Relaxed structures from a DFT study of randomly placed interstitial O atoms in PtSi (Pnma); 3.0 per 100 lattice sites

They can include metastable forms, forms that only their symmetry keeps from distorting, and reference structures, such as a clean host or a free molecule. Many lattices were held, and may come from another functional. Learned potentials proposed many of the starting structures, and made any amorphous part.

A periodic cell (6 O, 100 Pt and 100 Si atoms), relaxed in PBEsol with the lattice free:
206
Lattice="5.6207 3.7083 -11.9803 11.2403 7.2662 5.9444 5.5931 -14.5504 0.0726" pbc="T T T"
Si 7.464 -0.86 -11.462
Pt 11.164 -9.681 -10.979
Pt 11.266 -6.147 -10.799
Pt 8.527 -6.36 -10.068
Pt 8.416 -2.734 -10.116
Pt 8.401 0.86 -10.1
Pt 8.478 4.461 -10.115
Si 10.215 -8.048 -9.492
Si 10.207 -0.776 -9.476
Si 4.518 2.917 -9.531
Si 10.318 2.878 -9.457
Si 10.207 6.612 -9.537
Si 10.224 -4.414 -9.45
Si 12.184 -9.549 -8.731
Si 12.216 -6.21 -8.465
Si 6.649 -2.623 -8.472
Si 12.127 -2.647 -8.48
Si 12.211 0.984 -8.464
O 5.648 3.668 -8.493
O 16.882 -7.132 -8.412
Si 6.668 0.983 -8.409
Si 12.312 4.688 -8.39
Pt 13.915 -0.984 -7.854
Pt 14.065 2.666 -7.876
Pt 8.479 -8.298 -7.784
Pt 14.046 -8.301 -7.759
Pt 14.085 -4.696 -7.805
Pt 8.417 -4.578 -7.793
Pt 8.422 -0.943 -7.809
Pt 8.561 2.608 -7.82
Pt 14.186 6.274 -7.849
Pt 16.88 -4.094 -7.268
Pt 11.263 -7.969 -7.131
Pt 11.212 -4.39 -7.111
Pt 5.653 -0.815 -7.091
Pt 11.159 -0.803 -7.139
Pt 11.315 2.847 -7.128
Pt 17.022 -0.289 -7.003
Pt 5.548 2.393 -6.765
Pt 11.109 6.165 -6.764
Si 14.944 -2.725 -6.553
Si 9.404 -6.383 -6.464
Si 20.535 -2.775 -6.475
Si 9.386 -2.731 -6.459
Si 9.4 0.874 -6.455
Si 14.928 0.873 -6.509
Si 9.398 4.452 -6.463
Si 15.02 4.535 -6.491
Si 9.37 -10.16 -6.436
Si 15.003 -6.45 -6.409
Si 3.767 0.772 -6.38
Si 15.025 8.1 -6.435
Si 12.968 -1.044 -5.554
Si 13.09 6.317 -5.551
Si 13.036 -4.662 -5.531
Si 18.773 -0.828 -5.461
Si 7.495 2.672 -5.522
Si 13.054 2.685 -5.49
Si 18.785 2.741 -5.53
Si 7.473 -8.292 -5.404
Si 12.967 -8.266 -5.447
Si 7.413 -4.572 -5.445
Si 18.49 -4.574 -5.446
Si 7.446 -0.932 -5.443
Pt 16.797 -2.311 -5.073
Pt 16.71 1.715 -5.142
Pt 11.179 -9.98 -4.846
Pt 5.585 -6.227 -4.788
Pt 11.189 -6.216 -4.839
Pt 5.623 -2.649 -4.78
Pt 11.153 -2.606 -4.804
Pt 11.153 0.994 -4.828
Pt 16.824 4.9 -4.848
Pt 16.805 8.441 -4.778
Pt 16.771 -6.211 -4.744
Pt 11.175 4.503 -4.682
Pt 5.585 0.78 -4.636
Pt 13.907 0.701 -4.3
Pt 13.946 -2.917 -4.19
Pt 19.612 -2.842 -4.16
Pt 8.392 4.471 -4.165
Pt 13.977 4.483 -4.172
Pt 8.428 -10.093 -4.069
Pt 8.382 -6.459 -4.141
Pt 13.98 -6.526 -4.125
Pt 8.385 -2.797 -4.117
Pt 2.755 0.901 -4.103
Pt 8.395 0.872 -4.11
Pt 13.995 8.028 -4.14
Si 10.208 -8.151 -3.58
Si 15.725 -4.409 -3.639
Si 15.701 -0.783 -3.641
Si 10.222 -4.482 -3.463
Si 4.636 2.716 -3.517
Si 15.921 3.105 -3.501
Si 10.277 6.404 -3.492
Si 4.642 -4.45 -3.436
Si 10.229 -0.842 -3.449
O 16.826 0.468 -3.424
Si 10.203 2.723 -3.435
Si 15.85 6.54 -3.446
Si 4.654 -0.919 -3.303
Si 17.749 -2.289 -2.778
O 16.854 -3.682 -2.609
Si 12.192 0.98 -2.556
Si 12.18 -10.02 -2.521
Si 6.609 -9.901 -2.488
Si 6.595 -6.256 -2.491
Si 12.178 -6.279 -2.522
Si 12.202 -2.644 -2.487
Si 12.244 4.541 -2.457
Si 17.826 -6.396 -2.398
Si 6.636 -2.668 -2.431
Si 6.628 0.904 -2.411
Si 18.036 0.841 -2.319
Pt 14.147 2.43 -2.115
Pt 14.121 -1.098 -1.878
Pt 8.448 -11.882 -1.774
Pt 14.043 -8.259 -1.833
Pt 8.423 -8.232 -1.829
Pt 19.692 -4.768 -1.78
Pt 14.038 -4.675 -1.843
Pt 2.886 -4.562 -1.799
Pt 8.442 -4.632 -1.831
Pt 8.453 -0.985 -1.816
Pt 8.393 2.677 -1.835
Pt 14.086 6.171 -1.763
Pt 2.83 -0.799 -1.651
Pt 11.226 -8.152 -1.396
Pt 5.657 -11.611 -1.167
Pt 5.651 -8.027 -1.161
Pt 11.258 -4.402 -1.16
Pt 11.298 -0.74 -1.152
Pt 5.638 2.787 -1.178
Pt 11.193 2.824 -1.166
Pt 16.899 2.832 -1.199
Pt 5.659 -4.424 -1.096
Pt 11.269 6.378 -1.138
Pt 16.922 -0.938 -0.965
Pt 5.655 -0.843 -1.03
Pt 16.809 -4.823 -0.802
Si 15.158 0.786 -0.624
Si 15.142 4.393 -0.558
Si 9.405 4.522 -0.551
Si 9.343 -10.024 -0.518
Si 15.022 -6.452 -0.463
Si 3.797 -6.365 -0.49
Si 15.075 -2.859 -0.471
Si 9.449 -2.768 -0.484
Si 9.388 0.888 -0.494
Si 9.335 -6.41 -0.447
Si 3.806 -2.691 -0.425
Si 3.863 0.961 -0.41
Si 13.119 2.22 0.107
Si 13.063 -8.211 0.411
O 13.998 3.592 0.425
Si 7.434 -11.901 0.514
Si 7.404 -8.269 0.481
Si 7.448 -4.672 0.522
Si 13.031 -4.627 0.475
Si 18.691 -4.609 0.539
Si 13.103 -1.048 0.459
Si 7.398 2.713 0.507
Si 7.469 -0.981 0.55
Si 1.78 -0.941 0.587
Si 13.015 6.297 0.585
Pt 11.336 -6.551 0.745
Pt 11.189 -9.755 0.928
Pt 11.213 1.133 1.108
Pt 5.536 -6.25 1.172
Pt 16.826 -2.751 1.214
Pt 5.61 -2.626 1.212
Pt 11.171 -2.45 1.182
Pt 11.125 4.696 1.154
Pt 16.764 -6.477 1.331
Pt 5.625 1.114 1.259
Pt 8.37 -2.901 1.831
Pt 14.069 0.706 1.769
Pt 8.401 0.818 1.827
Pt 8.382 4.5 1.764
Pt 8.403 -10.148 1.86
Pt 8.256 -6.57 1.859
Pt 13.989 -6.453 1.88
Pt 13.987 -2.887 1.852
Pt 14.137 4.802 2.191
Si 10.118 -8.068 2.364
Si 15.898 -0.881 2.442
O 11.112 -5.349 2.506
Si 15.86 -4.559 2.512
Si 10.268 -0.677 2.511
Si 10.282 2.867 2.474
Si 10.188 6.355 2.563
Si 10.223 -3.992 2.877
Si 12.129 -9.471 3.204
Si 12.324 1.164 3.354
Si 12.178 4.682 3.449
Si 12.254 -2.414 3.489
Si 17.804 -6.31 3.584
Si 12.259 -6.025 3.568
Pt 14.134 -0.985 4.138
Pt 14.113 -4.645 4.189
Pt 14.033 -8.434 4.28
Pt 11.324 -0.453 4.7
Pt 11.336 2.925 4.812
Pt 11.24 6.476 4.836
Si 15.079 -2.744 5.495

A periodic cell (6 O, 100 Pt and 100 Si atoms), relaxed in PBEsol with the lattice free:
206
Lattice="-5.5845 3.6242 11.9491 11.2095 -7.2438 5.9924 11.2593 10.9583 0.017" pbc="T T T"
Pt 0.056 0.7 1.201
Pt 11.21 8.052 1.169
Pt 5.479 4.217 1.287
Pt 8.392 8.518 1.701
Pt 2.821 0.907 1.894
Pt 8.472 4.367 2.196
Si 10.209 2.739 2.49
Si 4.663 6.199 2.496
Si 10.231 6.283 2.499
Si 10.271 9.94 2.487
Si 4.66 -0.983 2.586
Si 4.564 2.539 2.634
Si 6.7 8.091 3.436
Si 12.2 8.086 3.446
Si 6.582 -2.806 3.527
Si 1.013 0.781 3.519
Si 6.531 4.387 3.511
Si 12.272 4.55 3.458
Si 6.596 0.769 3.567
Pt 2.68 -1.255 3.791
Pt 14.104 2.713 4.081
Pt 14.071 6.355 4.104
Pt 8.471 6.472 4.134
Pt 8.502 10.186 4.137
Pt 8.47 -0.847 4.221
Pt 2.839 2.932 4.248
Pt 8.436 -4.264 4.29
Pt 8.443 2.694 4.307
Pt 16.875 2.677 4.834
Pt 11.261 2.769 4.819
Pt 5.675 6.212 4.814
Pt 11.271 6.291 4.818
Pt 11.261 9.911 4.843
Pt 5.699 -1.085 4.874
Pt 5.658 2.54 4.902
Pt 0.088 2.585 4.917
Pt 16.859 6.311 4.875
Pt 11.217 -1.235 5.218
Si 15.053 4.527 5.425
Si 15.078 8.222 5.422
Si 9.431 8.258 5.42
O 2.871 0.019 5.533
Si 15.022 0.869 5.488
O 19.69 3.784 5.507
Si 9.405 4.582 5.466
Si 3.798 4.701 5.539
Si 9.476 11.934 5.503
Si 9.449 0.887 5.575
Si 9.36 -2.621 5.683
Si 9.385 -5.873 5.893
Si 3.786 1.36 5.86
Si 13.033 2.675 6.406
Si 7.467 6.414 6.446
Si 7.503 10.093 6.434
Si 1.742 -0.773 6.532
Si 7.416 -0.838 6.545
Si 13.092 -0.822 6.515
Si 18.563 3.022 6.541
Si 13.085 6.413 6.459
Si 1.825 6.513 6.515
Si 13.031 -4.531 6.604
Si 7.342 -4.392 6.58
Si 7.457 2.737 6.553
Si 1.788 2.855 6.615
Pt 5.598 4.43 7.135
Pt 11.182 4.509 7.12
Pt 5.619 8.048 7.05
Pt 11.227 8.06 7.074
Pt 5.553 -2.813 7.169
Pt 16.793 0.739 7.166
Pt 0.01 0.778 7.168
Pt 5.637 0.81 7.25
Pt 11.217 0.852 7.191
Pt 0.018 4.506 7.189
Pt 16.79 4.519 7.188
Pt 11.164 -2.957 7.313
Pt 13.985 4.473 7.608
Pt 8.455 8.297 7.747
Pt 14.014 8.403 7.725
Pt 14.023 0.999 7.821
Pt 8.398 4.631 7.813
Pt 2.753 8.403 7.79
Pt 8.488 11.969 7.816
Pt 13.928 -2.583 7.896
Pt 8.363 -2.534 7.941
Pt 8.412 0.98 7.901
Pt 2.8 4.782 7.881
Pt 2.807 1.248 8.091
Pt 19.575 4.953 8.089
Si 4.767 9.943 8.315
Si 15.88 2.649 8.447
Si 10.245 6.349 8.412
Si 4.618 6.372 8.432
Si 10.292 9.933 8.448
Si 4.555 -0.945 8.492
Si 10.242 -0.947 8.541
Si -0.959 2.688 8.465
Si 10.218 2.713 8.457
Si 10.297 -4.689 8.637
Si 4.665 2.757 8.576
Si 15.943 6.374 8.569
Si 6.673 8.201 9.348
Si 12.193 4.519 9.385
Si 12.26 8.206 9.367
Si 6.702 11.802 9.401
Si 6.549 -2.788 9.532
Si 0.937 0.853 9.504
Si 6.609 0.894 9.548
Si 12.234 0.916 9.5
Si 1.006 4.514 9.51
Si 6.64 4.548 9.455
Si 17.771 4.471 9.524
Si 12.182 -2.75 9.581
Pt 13.892 6.198 9.634
Si 1.034 8.143 9.551
Pt 14.063 2.82 10.034
Pt 8.478 6.477 10.048
Pt 8.495 10.089 10.045
Pt -2.683 2.804 10.14
Pt 8.463 2.829 10.14
Pt 8.445 -0.738 10.214
Pt 14.076 -0.733 10.151
Pt 2.866 -0.614 10.193
Pt 2.869 3.043 10.24
Pt 2.881 6.684 10.19
Pt 8.528 -4.284 10.271
Pt 5.686 6.402 10.646
Pt 11.249 6.437 10.692
Pt 5.711 9.96 10.72
Pt 5.657 -0.983 10.848
Pt 0.043 2.625 10.827
Pt 16.896 2.597 10.789
Pt 5.678 2.717 10.837
Pt 11.257 2.739 10.783
Pt 17.028 6.259 10.835
Pt 11.313 9.936 10.809
Pt 5.849 13.524 10.801
Pt 11.271 -0.927 10.879
Pt 0.041 6.202 10.853
Si 15.139 4.677 11.226
Si 3.876 8.505 11.333
Si 4.012 12.023 11.334
Si 9.427 4.645 11.38
O 14.182 7.398 11.391
Si 9.468 8.25 11.399
Si 9.486 11.839 11.423
Si 9.423 1.018 11.519
Si 15.012 1.034 11.461
Si 3.832 1.119 11.517
Si -1.751 4.547 11.522
Si 3.757 4.814 11.49
Si 9.452 -2.546 11.554
Si 3.814 -2.221 11.796
Si 1.865 10.549 11.955
Si 7.471 6.4 12.347
Si 13.065 2.875 12.363
Si 13.034 6.664 12.413
O 2.807 9.244 12.432
Si 7.473 9.928 12.365
Si 7.489 -4.432 12.504
Si 1.77 -0.78 12.501
Si 7.421 -0.843 12.515
Si -3.707 2.666 12.483
Si 1.814 2.788 12.475
Si 7.418 2.751 12.498
Si 1.813 6.429 12.545
Pt 11.28 4.688 12.885
Pt 5.636 4.752 12.88
Pt 16.901 4.471 13.047
Pt 5.636 8.154 13.047
Pt -0.023 0.843 13.134
Pt 11.232 8.167 13.097
Pt 5.695 -2.754 13.168
Pt 5.569 0.968 13.211
Pt 11.17 0.969 13.177
Pt 0.036 4.411 13.169
Pt 14.097 4.795 13.406
Pt 8.438 11.676 13.645
Pt 8.483 4.56 13.725
Pt 8.436 8.152 13.733
Pt 2.778 1.039 13.829
Pt 8.465 -2.605 13.865
Pt 8.36 0.924 13.866
Pt 2.818 4.582 13.871
Pt 14.012 8.592 14.005
Si 10.104 2.844 14.294
Si 4.544 2.885 14.327
Si 10.3 6.348 14.398
Si 16.042 6.353 14.39
Si 10.244 -0.857 14.53
Si 10.288 9.975 14.459
Si 4.646 -0.878 14.569
Si 12.348 4.722 15.188
Si 6.662 4.882 15.182
O 5.721 3.522 15.374
O 11.257 3.453 15.372
Si 6.651 -2.801 15.482
Si 12.202 8.151 15.467
Si 6.624 0.829 15.601
Pt 14.107 6.281 15.65
Pt 14.245 3.229 15.818
Pt 8.458 2.691 16.141
Pt 8.425 -0.883 16.174
Pt 5.671 -1.118 16.871
Pt 11.122 2.285 17.128
Si 9.281 0.861 17.56

A periodic cell (6 O, 100 Pt and 100 Si atoms), relaxed in PBEsol with the lattice free:
206
Lattice="-11.2087 -3.6139 -5.9481 -5.6697 7.2199 12.0258 0.0315 14.4758 -6.0196" pbc="T T T"
Pt -8.339 11.782 -10.185
Si -10.199 11.343 -8.773
Si -10.166 8.156 -8.56
Si -10.199 4.531 -8.468
O -11.091 12.72 -8.494
Pt -8.349 6.432 -7.839
Pt -8.333 10.068 -7.843
Pt -11.162 6.424 -7.303
Pt -5.548 9.879 -7.18
Pt -11.168 2.67 -7.112
Pt -11.14 9.832 -7.119
Pt -11.318 13.841 -6.673
Si -7.365 4.547 -6.559
Si -7.385 8.226 -6.48
Si -7.492 11.844 -6.404
Si -12.996 11.859 -6.436
Si -3.777 10.013 -5.552
Si -3.726 13.643 -5.573
Si -9.436 -0.975 -5.484
Si -9.411 2.643 -5.508
Si -9.325 6.401 -5.522
Si -9.397 10.129 -5.452
Si -9.304 13.792 -5.497
Pt -5.456 11.988 -5.259
Pt -11.096 4.841 -5.17
Pt -11.208 -2.967 -5.042
Pt -5.533 4.544 -4.818
Pt -11.286 8.016 -4.808
Pt -5.631 7.96 -4.822
Pt -11.233 0.716 -4.722
Pt -11.321 11.64 -4.74
Pt -11.228 15.294 -4.48
Pt -8.343 4.417 -4.41
Pt -8.437 0.79 -4.221
Pt -8.487 8.297 -4.196
Pt -2.811 8.262 -4.161
Pt -2.778 11.821 -4.179
Pt -2.784 15.466 -4.196
Pt -14.087 11.807 -4.116
Pt -8.558 12.031 -4.139
Pt -14.069 15.415 -4.086
Si -6.53 13.524 -3.695
Si -6.532 2.697 -3.629
Si -0.994 9.941 -3.556
Si -1.005 13.508 -3.581
Si -12.275 -1.081 -3.535
Si -6.566 -0.918 -3.549
Si -12.313 6.261 -3.509
O -5.712 10.809 -3.463
O -11.248 3.693 -3.385
Si -6.57 6.251 -3.39
Si -12.21 9.858 -3.433
Si -12.225 13.455 -3.353
Si -6.636 9.458 -3.155
Si -12.118 2.289 -3.082
Si -4.599 0.955 -2.593
Si -4.617 15.322 -2.57
Si -4.522 4.522 -2.504
Si -4.542 8.046 -2.492
Si -10.264 8.051 -2.501
Si -4.529 11.561 -2.497
Pt -8.68 6.074 -2.378
Si -10.247 11.742 -2.415
Si -10.051 0.805 -2.318
Si -10.228 15.262 -2.326
Si -10.193 4.253 -2.168
Pt -8.197 14.06 -2.175
Pt -8.326 2.641 -2.11
Pt -2.729 13.733 -1.865
Pt -8.236 -0.793 -1.768
Pt -2.74 2.857 -1.817
Pt -14.033 6.417 -1.773
Pt -2.697 6.443 -1.812
Pt -14.04 10.003 -1.804
Pt -8.484 10.011 -1.751
Pt -2.793 10.03 -1.824
Pt -14.081 13.583 -1.795
Pt -5.483 -0.822 -1.334
Pt -5.504 13.331 -1.308
Pt -5.542 2.697 -1.192
Pt -5.543 17.076 -1.202
Pt -11.289 6.198 -1.13
Pt -5.435 6.238 -1.126
Pt -11.258 9.821 -1.096
Pt -11.33 13.456 -1.021
Pt -11.224 17.04 -1.02
Si -7.113 4.548 -0.885
Pt -5.6 9.515 -0.906
Pt -11.14 2.429 -0.808
Si -7.234 11.71 -0.626
Si -1.85 0.973 -0.541
Si -7.391 1.052 -0.491
Si -1.726 4.597 -0.466
Si -1.825 11.851 -0.529
Si -13.053 15.357 -0.472
Si -7.375 15.526 -0.546
Si -13.046 4.545 -0.418
O -8.4 6.927 -0.354
Si -13.066 8.167 -0.442
Si -1.858 8.218 -0.407
Si -13.085 11.747 -0.431
O -8.425 12.878 -0.399
Si -13.129 0.931 -0.311
Si -7.562 8.361 -0.108
O -8.407 4.299 0.148
Si -3.823 13.606 0.431
Si -3.77 2.804 0.503
Si -15.057 9.974 0.548
Si -3.764 10.008 0.52
Si -15.069 13.569 0.544
Si -15.018 17.144 0.456
Si -9.384 17.189 0.525
Si -3.823 17.187 0.486
Si -9.393 3.011 0.639
Si -15.02 6.352 0.579
Si -3.737 6.431 0.581
Si -9.476 9.99 0.602
Si -9.65 6.468 0.725
Si -9.567 13.418 0.709
Pt -5.577 0.884 1.103
Pt -5.674 15.215 1.115
Pt -5.509 4.488 1.185
Pt -11.308 8.106 1.241
Pt -5.694 11.596 1.177
Pt -11.284 11.661 1.23
Pt -11.272 15.285 1.228
Pt -11.324 4.415 1.309
Pt -5.719 7.95 1.388
Pt -8.395 1.267 1.755
Pt -2.885 11.868 1.828
Pt -8.473 15.354 1.816
Pt -14.075 4.575 1.912
Pt -2.755 4.666 1.874
Pt -14.085 8.189 1.886
Pt -2.949 8.278 1.908
Pt -14.078 11.811 1.896
Pt -14.059 15.427 1.858
Pt -8.455 19.053 1.87
Pt -8.484 11.673 2.128
Pt -8.513 8.371 2.16
Pt -8.69 4.969 2.286
Si -6.619 2.799 2.496
Si -6.685 13.459 2.48
Si -12.211 17.135 2.542
Si -6.654 17.079 2.469
Si -6.646 6.174 2.635
Si -12.282 6.306 2.596
Si -12.285 9.924 2.59
Si -6.642 9.914 2.646
Si -12.255 13.523 2.553
Si -12.236 2.652 2.669
Si -4.666 18.841 3.446
Si -4.605 4.485 3.498
Si -4.625 11.704 3.518
Si -10.227 15.328 3.53
Si -4.665 15.274 3.456
Si -10.24 18.955 3.51
Si -15.857 4.421 3.564
Si -15.872 8.093 3.587
Si -10.352 8.088 3.649
Si -4.665 8.053 3.612
Si -10.289 11.697 3.613
Si -10.392 4.423 3.717
Pt -14.082 9.993 4.15
Pt -8.416 17.238 4.131
Pt -14.053 2.759 4.204
Pt -2.813 2.793 4.153
Pt -8.395 2.926 4.228
Pt -14.08 6.385 4.202
Pt -2.81 6.397 4.23
Pt -8.407 13.662 4.225
Pt -8.422 6.609 4.408
Pt -8.42 10.071 4.414
Pt -5.607 20.587 4.729
Pt -5.624 13.465 4.836
Pt -5.624 17.022 4.817
Pt -11.297 6.226 4.943
Pt -5.61 6.183 4.907
Pt -11.278 9.908 4.916
Pt -5.584 9.87 4.918
Pt -11.228 13.495 4.865
Si -13.122 8.165 5.535
Si -7.472 15.433 5.535
Si -7.456 19.003 5.467
Si -13.081 4.534 5.553
Si -7.49 4.646 5.558
Si -7.435 11.855 5.59
Si -7.432 8.278 5.666
Si -9.427 13.617 6.534
Si -3.835 6.338 6.554
Si -9.469 6.387 6.601
Si -9.461 9.983 6.61
Pt -11.265 8.086 7.126
Pt -5.671 18.88 7.085
Pt -11.278 4.425 7.211
Pt -5.689 4.369 7.155
Pt -5.63 8.036 7.192
Pt -5.642 11.701 7.191
Pt -5.673 15.279 7.154
Pt -8.423 11.862 7.905
Pt -8.415 8.237 7.963
Si -6.65 6.246 8.489
Si -6.623 9.921 8.524
Si -6.63 13.547 8.534
Pt -8.409 6.396 10.182
Pt -5.632 9.798 10.83
